Relaxed structures: I-42d CdGeAs2(110) on Fm-3m Rb2SnCl6(110)

3 cells of CdGeAs2(110) on 2 of Rb2SnCl6(110), with [1-11] along [1-10]; the film is strained by +2.7% and −2.9% in the plane and −0.3% along its normal. The learned potential PET-MAD placed the film on the substrate, for up to three pairs of terminations. DFT then relaxed up to 6 Å on each side of the interface, with the rest of the substrate held and the rest of the film rigid, and the same atoms of each slab alone.

The interface (66 As, 33 Cd, 72 Cl, 33 Ge, 24 Rb and 12 Sn atoms), relaxed in r2SCAN+rVV10:
240
Lattice="7.087 0 0 0 20.0452 0 0 0 60.48" pbc="T T F"
Cl 1.761 5.017 7.609
Cl 5.324 5.009 7.616
Cl 1.761 15.039 7.609
Cl 5.324 15.032 7.616
Sn 3.54 5.011 9.239
Sn 3.54 15.033 9.239
Cl 3.537 2.561 9.313
Cl 3.547 7.46 9.317
Cl 3.537 12.583 9.313
Cl 3.547 17.482 9.317
Rb 7.086 2.684 9.453
Rb 0.001 7.34 9.461
Rb 7.086 12.707 9.453
Rb 0.001 17.362 9.461
Cl 5.377 0.004 11.101
Cl 1.848 5.013 11.051
Cl 5.234 5.009 11.051
Cl 1.707 10.02 11.099
Cl 5.377 10.027 11.101
Cl 1.848 15.035 11.051
Cl 5.234 15.032 11.051
Cl 1.707 20.042 11.099
Rb 3.545 2.523 12.847
Rb 3.543 7.499 12.847
Rb 3.545 12.546 12.847
Rb 3.543 17.521 12.847
Sn 0 0.001 12.858
Cl 0.003 2.447 12.87
Cl 7.081 7.579 12.869
Sn 0 10.024 12.858
Cl 0.003 12.47 12.87
Cl 7.081 17.602 12.869
Cl 1.728 0 14.58
Cl 5.359 0 14.58
Cl 1.728 10.023 14.58
Cl 5.359 10.023 14.58
Cl 1.816 5.011 14.669
Cl 5.271 5.011 14.669
Cl 1.816 15.034 14.669
Cl 5.271 15.034 14.669
Rb 0 2.506 16.396
Cl 3.543 2.568 16.396
Sn 3.543 5.011 16.396
Rb 0 7.517 16.396
Cl 3.543 7.455 16.396
Rb 0 12.528 16.396
Cl 3.543 12.591 16.396
Sn 3.543 15.034 16.396
Rb 0 17.539 16.396
Cl 3.543 17.477 16.396
Cl 1.816 5.011 18.124
Cl 5.271 5.011 18.124
Cl 1.816 15.034 18.124
Cl 5.271 15.034 18.124
Cl 1.728 0 18.212
Cl 5.359 0 18.212
Cl 1.728 10.023 18.212
Cl 5.359 10.023 18.212
Sn 0 0 19.94
Cl 0 2.443 19.94
Rb 3.543 2.506 19.94
Rb 3.543 7.517 19.94
Cl 0 7.579 19.94
Sn 0 10.023 19.94
Cl 0 12.466 19.94
Rb 3.543 12.528 19.94
Rb 3.543 17.539 19.94
Cl 0 17.602 19.94
Cl 1.728 0 21.667
Cl 5.359 0 21.667
Cl 1.728 10.023 21.667
Cl 5.359 10.023 21.667
Cl 1.816 5.011 21.756
Cl 5.271 5.011 21.756
Cl 1.816 15.034 21.756
Cl 5.271 15.034 21.756
Rb 0.019 2.506 23.436
Cl 3.529 7.473 23.447
Cl 3.559 2.59 23.463
Sn 3.545 5.03 23.471
Rb 0.014 7.539 23.492
Rb 7.078 12.505 23.541
Cl 3.552 12.589 23.51
Sn 3.544 15.027 23.491
Rb 0.021 17.538 23.479
Cl 3.536 17.47 23.462
Cl 5.494 0.007 25.115
Cl 1.806 0.027 25.217
Cl 1.825 5.034 25.212
Cl 5.257 5.059 25.224
Cl 5.426 9.935 25.225
Cl 1.825 15.025 25.246
Cl 5.257 15.064 25.244
Cl 1.748 10.072 25.463
Rb 3.556 2.431 26.825
Cl 0.05 2.528 26.844
Rb 3.606 17.773 26.845
Rb 3.479 7.55 26.87
Sn 0.062 0.079 26.958
Cl 0.075 17.67 27.004
Cl 0.071 7.537 27.057
Sn 7.001 9.974 27.12
Rb 3.441 12.408 27.117
Cl 6.879 12.422 27.091
Cl 5.26 0.166 28.457
Cl 5.06 9.792 28.575
Cl 1.795 0.17 28.657
Cl 1.51 10.129 28.958
As 2.082 5.158 30.875
As 4.478 11.928 30.943
As 6.708 18.423 31.018
As 6.841 8.121 31.415
As 2.156 14.869 31.43
As 4.456 1.467 31.455
Cd 6.678 10.749 31.701
Ge 6.637 0.5 31.929
Cd 4.241 4.084 31.854
Ge 1.962 7.245 31.891
Cd 1.851 17.459 31.892
Ge 4.339 13.978 31.991
Cd 1.152 4.418 33.315
Cd 3.513 11.123 33.326
As 1.036 1.758 33.361
As 3.431 8.453 33.366
As 5.81 15.165 33.45
Ge 3.335 0.948 33.537
Ge 5.73 7.62 33.51
Ge 1.003 14.299 33.502
Cd 5.866 17.815 33.466
As 0.998 11.864 33.633
As 5.734 5.189 33.676
As 3.355 18.564 33.695
As 4.479 1.849 35.507
As 6.855 8.528 35.494
As 2.126 15.203 35.491
Cd 6.947 1 35.613
Ge 4.607 4.272 35.633
Cd 2.229 7.651 35.608
Ge 6.981 10.957 35.615
Cd 4.576 14.304 35.642
Ge 2.244 17.631 35.643
As 2.28 5.017 35.691
As 4.645 11.682 35.697
As 7.028 18.417 35.758
As 5.839 5.045 37.579
As 1.114 11.727 37.579
As 3.476 18.408 37.579
Cd 3.44 0.975 37.73
Ge 1.058 4.285 37.711
Cd 5.802 7.657 37.73
Ge 3.42 10.967 37.711
Cd 1.078 14.339 37.73
Ge 5.783 17.649 37.711
As 0.979 1.85 37.827
As 3.341 8.531 37.827
As 5.703 15.213 37.827
As 2.16 5.187 39.698
As 4.522 11.868 39.698
As 6.885 18.55 39.698
Ge 6.967 0.939 39.81
Cd 4.623 4.317 39.797
Ge 2.242 7.621 39.81
Cd 6.985 10.998 39.797
Ge 4.604 14.303 39.81
Cd 2.261 17.68 39.797
As 4.661 1.704 39.944
As 7.023 8.386 39.944
As 2.298 15.068 39.944
As 1.114 1.704 41.782
As 3.476 8.386 41.782
As 5.839 15.067 41.782
Ge 3.42 0.945 41.914
Cd 1.078 4.316 41.933
Ge 5.783 7.626 41.914
Cd 3.44 10.998 41.933
Ge 1.058 14.308 41.914
Cd 5.802 17.68 41.933
As 5.703 5.191 42.029
As 0.979 11.872 42.029
As 3.341 18.554 42.029
As 4.522 1.846 43.9
As 6.885 8.528 43.9
As 2.16 15.209 43.9
Cd 6.985 0.976 43.999
Ge 4.604 4.28 44.013
Cd 2.261 7.657 43.999
Ge 6.967 10.962 44.013
Cd 4.623 14.339 43.999
Ge 2.242 17.644 44.013
As 2.298 5.045 44.146
As 4.661 11.727 44.146
As 7.023 18.409 44.146
As 5.839 5.045 45.984
As 1.114 11.727 45.984
As 3.476 18.408 45.984
Cd 3.44 0.975 46.135
Ge 1.058 4.285 46.116
Cd 5.802 7.657 46.135
Ge 3.42 10.967 46.116
Cd 1.078 14.339 46.135
Ge 5.783 17.649 46.116
As 0.979 1.85 46.231
As 3.341 8.531 46.231
As 5.703 15.213 46.231
As 2.168 5.192 48.126
As 4.53 11.873 48.126
As 6.893 18.555 48.126
Ge 6.948 0.953 48.201
Cd 4.631 4.285 48.181
Ge 2.224 7.634 48.201
Cd 6.994 10.967 48.181
Ge 4.586 14.316 48.201
Cd 2.269 17.648 48.181
As 4.627 1.671 48.347
As 6.989 8.352 48.347
As 2.264 15.034 48.347
As 1.112 1.724 50.145
As 3.475 8.406 50.145
As 5.837 15.088 50.145
Ge 3.398 0.891 50.346
Ge 5.76 7.572 50.346
Ge 1.036 14.254 50.346
As 5.74 5.131 50.435
As 1.015 11.813 50.435
As 3.377 18.495 50.435
Cd 1.169 4.338 50.451
Cd 3.531 11.019 50.451
Cd 5.894 17.701 50.451
Ge 4.121 4.132 51.926
Ge 6.484 10.813 51.926
Ge 1.759 17.495 51.926
Cd 6.67 0.681 51.965
Cd 1.945 7.363 51.965
Cd 4.307 14.045 51.965
As 4.292 1.773 52.441
As 6.654 8.455 52.441
As 1.93 15.136 52.441
As 2.182 4.948 52.875
As 4.545 11.629 52.875
As 6.907 18.311 52.875

The strained slab of I-42d CdGeAs2(110) alone (66 As, 33 Cd and 33 Ge atoms), relaxed in r2SCAN+rVV10:
132
Lattice="7.087 0 0 0 20.0452 0 0 0 35.84" pbc="T T F"
As 2.045 5.146 6.937
As 4.407 11.827 6.937
As 6.769 18.509 6.938
As 4.486 1.482 7.431
As 6.85 8.163 7.431
As 2.125 14.845 7.432
Ge 6.669 0.55 7.933
Cd 4.229 4.088 7.862
Ge 1.945 7.231 7.933
Cd 6.591 10.769 7.862
Ge 4.308 13.913 7.933
Cd 1.866 17.451 7.862
As 1.058 1.764 9.399
Cd 1.146 4.421 9.373
As 3.421 8.445 9.399
Cd 3.509 11.103 9.373
As 5.783 15.127 9.399
Cd 5.871 17.785 9.373
Ge 3.358 0.945 9.518
Ge 5.721 7.626 9.517
Ge 0.996 14.308 9.518
As 5.73 5.195 9.681
As 1.005 11.876 9.681
As 3.367 18.558 9.681
As 4.485 1.851 11.504
As 6.847 8.532 11.504
As 2.123 15.214 11.504
Cd 6.944 0.972 11.633
Ge 4.609 4.278 11.642
Cd 2.22 7.654 11.633
Ge 6.972 10.96 11.642
Cd 4.582 14.335 11.633
Ge 2.247 17.642 11.642
As 2.284 5.025 11.72
As 4.647 11.707 11.72
As 7.009 18.389 11.721
As 5.837 5.051 13.589
As 1.113 11.733 13.589
As 3.475 18.415 13.589
Cd 3.438 0.982 13.74
Ge 1.056 4.292 13.721
Cd 5.801 7.663 13.74
Ge 3.419 10.973 13.721
Cd 1.076 14.345 13.74
Ge 5.781 17.655 13.721
As 0.977 1.856 13.836
As 3.34 8.538 13.836
As 5.702 15.22 13.836
As 2.159 5.193 15.707
As 4.521 11.875 15.707
As 6.883 18.557 15.707
Ge 6.965 0.946 15.82
Cd 4.622 4.323 15.807
Ge 2.24 7.627 15.82
Cd 6.984 11.005 15.807
Ge 4.603 14.309 15.82
Cd 2.259 17.686 15.807
As 4.659 1.711 15.954
As 7.021 8.392 15.954
As 2.297 15.074 15.954
As 1.113 1.71 17.791
As 3.475 8.392 17.791
As 5.837 15.074 17.791
Ge 3.419 0.951 17.924
Cd 1.076 4.323 17.943
Ge 5.781 7.633 17.924
Cd 3.438 11.004 17.943
Ge 1.056 14.314 17.924
Cd 5.801 17.686 17.943
As 5.702 5.197 18.039
As 0.977 11.879 18.039
As 3.34 18.561 18.039
As 4.521 1.852 19.91
As 6.883 8.534 19.91
As 2.159 15.216 19.91
Cd 6.984 0.982 20.009
Ge 4.603 4.287 20.023
Cd 2.259 7.664 20.009
Ge 6.965 10.968 20.023
Cd 4.622 14.346 20.009
Ge 2.24 17.65 20.023
As 2.297 5.051 20.156
As 4.659 11.733 20.156
As 7.021 18.415 20.156
As 5.837 5.051 21.994
As 1.113 11.733 21.994
As 3.475 18.415 21.994
Cd 3.438 0.982 22.145
Ge 1.056 4.292 22.126
Cd 5.801 7.663 22.145
Ge 3.419 10.973 22.126
Cd 1.076 14.345 22.145
Ge 5.781 17.655 22.126
As 0.977 1.856 22.241
As 3.34 8.538 22.241
As 5.702 15.22 22.241
As 2.167 5.198 24.136
As 4.529 11.88 24.136
As 6.891 18.562 24.136
Ge 6.947 0.959 24.21
Cd 4.63 4.291 24.191
Ge 2.222 7.641 24.21
Cd 6.992 10.973 24.191
Ge 4.585 14.322 24.21
Cd 2.267 17.655 24.191
As 4.625 1.677 24.357
As 6.987 8.359 24.357
As 2.263 15.04 24.357
As 1.111 1.73 26.154
As 3.473 8.412 26.154
As 5.836 15.094 26.154
Ge 3.397 0.897 26.355
As 5.738 5.138 26.445
Ge 5.759 7.579 26.355
As 1.014 11.82 26.445
Ge 1.034 14.261 26.355
As 3.376 18.501 26.445
Cd 1.167 4.344 26.461
Cd 3.53 11.026 26.461
Cd 5.892 17.708 26.461
Ge 4.12 4.138 27.936
Ge 6.482 10.82 27.936
Ge 1.758 17.501 27.936
Cd 6.668 0.688 27.975
Cd 1.944 7.37 27.975
Cd 4.306 14.051 27.975
As 4.291 1.78 28.451
As 6.653 8.461 28.451
As 1.928 15.143 28.451
As 2.181 4.954 28.885
As 4.543 11.636 28.885
As 6.906 18.317 28.885
